Relaxed point defects in MgHf5N6 (C2/m)

Each is one defect in a periodic cell, named by the atoms that it adds and removes. Nearby atoms may have rearranged, and its site needn't be the most stable one. Unless it was free, the lattice is the bulk crystal's, which may come from another functional.

One interstitial H atom (HHf20Mg4N24), relaxed in r2SCAN with the lattice free:
49
Lattice="4.6084 -4.7739 -5.2092 9.2191 0.0072 -10.423 1.8255 9.5505 10.4036" pbc="T T T"
Hf 12.886 -3.233 -13.044
N 11.059 -3.199 -11.748
N 13.816 -1.603 -11.737
Hf 9.218 -3.206 -10.415
Hf 11.974 -1.602 -10.445
Mg 9.221 -0.011 -10.423
N 12.921 -0.018 -9.152
N 10.132 -1.597 -9.115
Hf 8.293 -1.576 -7.821
Hf 11.045 -0.007 -7.821
Hf 13.809 1.545 -7.821
N 6.461 -1.585 -6.512
N 9.179 -0.007 -6.501
N 11.973 1.577 -6.534
N 14.734 3.186 -6.548
Mg 7.367 -0.012 -5.224
Hf 10.121 1.572 -5.227
Hf 12.88 3.178 -5.211
Mg 10.114 4.753 -5.207
N 8.265 1.562 -4.047
N 13.833 4.772 -3.969
N 5.558 -0.014 -3.943
N 11.016 3.171 -3.903
Hf 3.686 0.006 -2.606
Hf 6.452 1.536 -2.596
Hf 9.193 3.189 -2.6
Hf 11.967 4.757 -2.625
H 8.276 1.567 -1.957
N 1.814 -0.026 -1.272
N 4.623 1.566 -1.309
N 7.323 3.297 -1.268
N 10.09 4.764 -1.296
Hf 2.764 1.573 -0.025
Hf 5.51 3.18 -0.018
Mg 8.275 4.768 -0.01
N 0.918 1.569 1.305
N 3.671 3.18 1.317
N 6.436 4.769 1.28
N 9.184 6.341 1.272
Hf 1.821 3.212 2.602
Hf 4.573 4.793 2.613
Hf 7.379 6.315 2.6
N 5.648 6.332 3.936
N 2.644 4.66 3.987
Hf 3.656 6.34 5.168
Hf 6.434 7.952 5.189
N 1.818 6.344 6.506
N 4.571 7.951 6.491
Hf 2.747 7.984 7.796
